Relaxed point defects in Ni2Pt3 (P-1)

Each is one defect in a periodic cell, named by the atoms that it adds and removes. Nearby atoms may have rearranged, and its site needn't be the most stable one. Unless it was free, the lattice is the bulk crystal's, which may come from another functional.

One interstitial H atom (HNi16Pt24, net moment 22.3 μB), relaxed in r2SCAN with the lattice free:
41
Lattice="3.1423 2.629 -6.4214 1.6876 -6.5867 -6.3962 -6.8996 -1.9633 -6.3938" pbc="T T T"
Pt -2.452 -5.455 -16.901
Ni -1.821 -3.18 -15.671
Pt 0.55 -4.443 -15.123
Ni -1.736 -5.605 -14.445
Pt -4.042 -6.751 -13.87
Pt -3.329 -2.133 -13.867
Pt -1.017 -3.343 -13.186
Pt -3.306 -4.521 -12.465
Pt -2.581 0.069 -12.463
Pt 1.356 -4.533 -12.448
Pt -0.994 -5.736 -11.789
Pt -0.277 -1.127 -11.774
Ni -3.311 -6.93 -11.266
Ni -2.592 -2.279 -11.199
Ni 2.064 -2.283 -11.215
Pt -4.841 -3.469 -10.481
Pt -0.177 -3.472 -10.487
Ni 2.068 -4.7 -9.955
Ni -2.537 -4.6 -9.962
Ni -1.872 -0.09 -9.959
H -3.403 -6.025 -9.864
Ni -0.209 -5.817 -9.292
Ni -4.144 -1.214 -9.287
Ni 0.512 -1.214 -9.295
Pt 2.756 -2.44 -8.763
Pt -1.882 -2.427 -8.743
Ni 1.242 0.981 -8.05
Ni -4.146 -3.613 -8.026
Ni 0.516 -3.63 -8.035
Pt -1.068 -0.18 -7.465
Pt -1.793 -4.772 -7.443
Pt 0.503 -5.991 -6.785
Pt -3.432 -1.378 -6.79
Pt 1.227 -1.385 -6.792
Pt -1.062 -2.553 -6.04
Pt 1.238 -3.771 -5.381
Pt 1.964 0.834 -5.38
Ni -0.346 -0.314 -4.802
Pt -2.591 -1.492 -4.087
Ni -0.35 -2.719 -3.541
Pt 0.343 -0.462 -2.355

One interstitial O atom (Ni28OPt42, net moment 40.8 μB), relaxed in r2SCAN with the lattice free:
71
Lattice="-7.0744 1.9935 6.4221 -3.2173 9.2616 -0.0348 -7.6246 -6.5735 -6.3881" pbc="T T T"
Pt -8.06 -3.74 -5.326
Ni -5.728 -4.911 -4.772
Ni -9.663 -0.287 -4.779
Pt -7.244 -1.48 -4.065
Pt -11.182 3.161 -4.07
Ni -9.651 -2.708 -3.514
Ni -5.011 -2.736 -3.512
Ni -8.948 1.897 -3.537
Ni -11.92 -3.825 -2.852
Ni -7.286 -3.842 -2.854
Ni -11.221 0.793 -2.872
Ni -6.569 0.76 -2.876
Pt -8.284 4.151 -2.353
Pt -8.963 -0.452 -2.331
Pt -4.317 -0.464 -2.331
Pt -13.617 -0.441 -2.324
Pt -12.904 4.2 -2.343
Ni -11.199 -1.636 -1.612
Ni -6.553 -1.642 -1.612
Ni -5.822 2.925 -1.622
Ni -15.139 3.001 -1.609
Ni -10.507 2.982 -1.624
Ni -5.112 7.705 -1.45
Pt -3.47 1.796 -1.062
Pt -13.506 -2.773 -1.011
Pt -8.865 -2.788 -1.018
Pt -12.818 1.842 -1.049
Pt -8.133 1.81 -1.05
Pt -7.425 6.44 -1.049
Pt -15.153 0.61 -0.358
Pt -10.511 0.626 -0.412
Pt -14.439 5.261 -0.373
Pt -9.787 5.258 -0.4
Pt -5.829 0.604 -0.35
Pt -1.16 0.637 -0.339
Pt -5.108 5.205 -0.339
Pt -7.41 4.041 0.349
Pt -12.783 -0.552 0.386
Pt -8.118 -0.573 0.391
Pt -3.455 -0.558 0.399
Pt -2.742 4.027 0.362
Pt -16.728 4.094 0.385
Pt -12.088 4.085 0.354
Pt -14.438 2.84 1.034
Pt -9.792 2.912 0.99
Pt -8.987 7.455 0.994
Pt -10.495 -1.779 1.078
Pt -5.107 2.825 1.058
Pt -4.375 7.456 1.061
Ni -12.108 1.732 1.612
Ni -7.421 1.705 1.64
Ni -2.744 1.686 1.627
Ni -11.336 6.286 1.603
Ni -6.681 6.302 1.607
Pt -9.786 0.637 2.185
Pt -13.653 5.066 2.318
Pt -8.927 5.123 2.321
Pt -4.282 5.096 2.333
Pt -4.974 0.493 2.359
Ni -10.391 8.463 2.815
Ni -11.358 3.902 2.875
Ni -6.692 3.874 2.88
Ni -5.96 8.509 2.863
O -12.102 8.69 3.45
Ni -8.957 2.774 3.526
Ni -8.217 7.365 3.522
Ni -13.017 7.109 3.605
Pt -6.671 1.534 4.111
Pt -10.627 6.132 4.082
Ni -8.231 4.941 4.776
Pt -9.808 8.429 5.391

One interstitial N atom (NNi28Pt42, net moment 37 μB), relaxed in r2SCAN with the lattice free:
71
Lattice="-7.0747 1.9996 6.4133 -3.2212 9.2532 -0.0275 -7.6249 -6.5694 -6.3868" pbc="T T T"
Pt -8.068 -3.739 -5.331
Ni -5.733 -4.907 -4.777
Ni -9.673 -0.279 -4.782
Pt -7.257 -1.47 -4.073
Pt -11.19 3.159 -4.075
Ni -9.659 -2.704 -3.528
Ni -5.031 -2.721 -3.517
Ni -8.948 1.91 -3.537
Ni -11.929 -3.823 -2.865
Ni -7.288 -3.839 -2.862
Ni -11.222 0.798 -2.87
Ni -6.579 0.771 -2.883
Pt -8.276 4.158 -2.353
Pt -13.621 -0.43 -2.329
Pt -8.969 -0.439 -2.335
Pt -4.347 -0.45 -2.337
Pt -12.91 4.195 -2.347
Ni -11.209 -1.627 -1.618
Ni -6.568 -1.634 -1.617
Ni -5.838 2.947 -1.632
Ni -15.147 3.004 -1.625
Ni -10.507 2.988 -1.628
Ni -5.094 7.646 -1.498
Pt -12.81 1.847 -1.053
Pt -3.478 1.807 -1.072
Pt -7.447 6.443 -1.059
Pt -13.522 -2.762 -1.018
Pt -8.874 -2.788 -1.046
Pt -8.141 1.823 -1.047
Pt -15.159 0.627 -0.368
Pt -10.51 0.636 -0.39
Pt -5.84 0.615 -0.357
Pt -1.171 0.621 -0.355
Pt -14.451 5.253 -0.385
Pt -9.793 5.261 -0.4
Pt -5.112 5.215 -0.338
Pt -7.417 4.056 0.346
Pt -8.126 -0.576 0.357
Pt -3.461 -0.557 0.374
Pt -12.791 -0.541 0.378
Pt -2.749 4.025 0.362
Pt -16.741 4.095 0.369
Pt -12.084 4.084 0.355
Pt -10.5 -1.783 1.031
Pt -5.113 2.834 1.046
Pt -14.451 2.858 1.024
Pt -9.787 2.897 1.012
Pt -9.007 7.467 1.007
Pt -4.389 7.46 1.065
Ni -12.11 1.731 1.61
Ni -7.412 1.719 1.615
Ni -2.752 1.682 1.615
Ni -11.358 6.29 1.594
Ni -6.695 6.31 1.604
Pt -9.756 0.593 2.24
Pt -4.989 0.494 2.34
Pt -13.65 5.093 2.311
Pt -8.941 5.132 2.315
Pt -4.286 5.101 2.329
Ni -10.481 8.482 2.815
Ni -11.367 3.908 2.863
Ni -6.696 3.893 2.867
Ni -5.975 8.512 2.856
Ni -8.96 2.789 3.527
Ni -8.226 7.374 3.512
N -12.088 8.689 3.464
Ni -13.01 7.218 3.554
Pt -6.673 1.557 4.082
Pt -10.64 6.146 4.075
Ni -8.24 4.957 4.772
Pt -9.812 8.429 5.379

One interstitial C atom (CNi28Pt42, net moment 37.5 μB), relaxed in r2SCAN with the lattice free:
71
Lattice="-7.0689 2.002 6.3854 -3.2168 9.2273 -0.0141 -7.6699 -6.5791 -6.4146" pbc="T T T"
Pt -8.139 -3.81 -5.399
Ni -9.737 -0.285 -4.81
Ni -8.992 4.287 -4.807
Pt -7.464 -1.565 -4.161
Pt -11.228 3.099 -4.092
Ni -8.966 1.901 -3.556
Ni -9.744 -2.736 -3.539
Ni -5.02 -2.695 -3.55
C -5.804 -0.984 -3.217
Ni -11.982 -3.85 -2.892
Ni -7.339 -3.903 -2.886
Ni -6.589 0.727 -2.884
Ni -11.271 0.766 -2.891
Pt -13.668 -0.446 -2.372
Pt -12.94 4.154 -2.362
Pt -8.267 4.169 -2.365
Pt -9.052 -0.444 -2.349
Pt -4.145 -0.403 -2.273
Ni -15.184 2.981 -1.659
Ni -11.258 -1.654 -1.644
Ni -6.578 -1.646 -1.629
Ni -10.513 2.966 -1.641
Ni -5.834 2.972 -1.641
Pt -13.569 -2.8 -1.09
Pt -8.91 -2.805 -1.067
Pt -12.835 1.813 -1.077
Pt -8.163 1.81 -1.082
Pt -3.469 1.842 -1.035
Pt -7.42 6.405 -1.04
Pt -15.205 0.616 -0.435
Pt -10.533 0.615 -0.372
Pt -5.848 0.63 -0.351
Pt -1.188 0.571 -0.383
Pt -14.472 5.237 -0.401
Pt -9.805 5.227 -0.401
Pt -5.126 5.204 -0.382
Pt -12.829 -0.597 0.303
Pt -8.144 -0.581 0.324
Pt -12.09 4.034 0.339
Pt -7.422 4.024 0.339
Pt -16.768 4.056 0.32
Pt -3.473 -0.582 0.386
Pt -2.751 4.04 0.363
Pt -10.514 -1.776 1.033
Pt -9.767 2.839 1.018
Pt -5.109 2.833 1.042
Pt -14.474 2.856 0.978
Pt -9.059 7.448 1.014
Pt -4.393 7.429 1.032
Ni -12.099 1.68 1.581
Ni -7.419 1.687 1.596
Ni -2.772 1.664 1.622
Ni -11.382 6.295 1.578
Ni -6.71 6.28 1.597
Pt -9.626 0.478 2.301
Pt -5.009 0.479 2.324
Pt -13.627 5.092 2.303
Pt -8.954 5.107 2.299
Pt -4.296 5.091 2.319
Ni -11.338 3.936 2.838
Ni -6.696 3.884 2.844
Ni -10.624 8.494 2.828
Ni -5.969 8.484 2.859
Ni -8.934 2.769 3.491
Ni -12.928 7.36 3.494
Ni -8.256 7.356 3.493
Pt -6.712 1.522 4.047
Pt -10.666 6.162 4.03
Ni -8.236 4.949 4.744
Ni -12.157 9.546 4.747
Pt -9.832 8.411 5.32

One interstitial Al atom (AlNi28Pt42, net moment 38.6 μB), relaxed in r2SCAN with the lattice free:
71
Lattice="-7.1176 2.0009 6.4408 -3.2362 9.2775 -0.0283 -7.6479 -6.5819 -6.3859" pbc="T T T"
Pt -8.232 -3.664 -5.329
Ni -9.734 -0.245 -4.75
Ni -6.021 -4.497 -4.704
Pt -11.227 3.217 -4.065
Pt -7.24 -1.468 -4.003
Ni -9.74 -2.654 -3.482
Al -4.966 -2.597 -3.487
Ni -9.241 1.743 -3.37
Ni -6.624 0.875 -2.873
Ni -12.006 -3.769 -2.838
Ni -7.378 -3.795 -2.784
Ni -11.37 0.816 -2.797
Pt -8.241 4.24 -2.384
Pt -9.003 -0.458 -2.275
Pt -13.715 -0.375 -2.294
Pt -4.382 -0.386 -2.322
Pt -12.951 4.235 -2.335
Ni -11.271 -1.59 -1.555
Ni -15.212 3.037 -1.614
Ni -10.554 3.05 -1.585
Ni -6.629 -1.573 -1.525
Ni -5.845 3.03 -1.324
Pt -8.906 -2.773 -0.972
Pt -13.583 -2.718 -0.96
Pt -12.869 1.913 -1
Pt -8.193 1.866 -1.004
Pt -3.496 1.884 -1.007
Pt -7.473 6.529 -1.042
Pt -14.488 5.308 -0.468
Pt -1.179 0.664 -0.354
Pt -9.817 5.288 -0.371
Pt -15.267 0.679 -0.331
Pt -10.549 0.658 -0.333
Pt -5.879 0.658 -0.325
Pt -5.154 5.339 -0.333
Pt -8.199 -0.527 0.438
Pt -3.478 -0.505 0.384
Pt -12.871 -0.445 0.371
Pt -16.821 4.115 0.369
Pt -12.135 4.144 0.445
Pt -7.445 4.142 0.387
Pt -2.825 4.149 0.387
Pt -9.751 2.898 1.035
Pt -9.041 7.561 1.038
Pt -14.458 2.841 1.069
Pt -5.142 2.906 1.11
Pt -4.423 7.549 1.06
Pt -10.587 -1.813 1.193
Ni -12.122 1.771 1.614
Ni -7.442 1.752 1.649
Ni -6.723 6.408 1.645
Ni -11.218 6.463 1.563
Ni -2.81 1.745 1.657
Ni -15.074 5.061 1.869
Pt -5.044 0.547 2.367
Pt -9.75 0.571 2.371
Pt -8.962 5.195 2.356
Pt -4.343 5.18 2.372
Pt -13.015 5.342 2.758
Ni -11.153 3.827 2.912
Ni -6.733 3.953 2.917
Ni -10.664 8.629 2.887
Ni -6.024 8.575 2.883
Ni -8.304 7.454 3.54
Ni -8.993 2.804 3.586
Ni -12.897 7.642 3.648
Pt -6.75 1.593 4.116
Pt -10.695 6.242 4.105
Ni -8.316 5.012 4.827
Ni -9.014 0.453 4.85
Pt -9.896 8.5 5.372
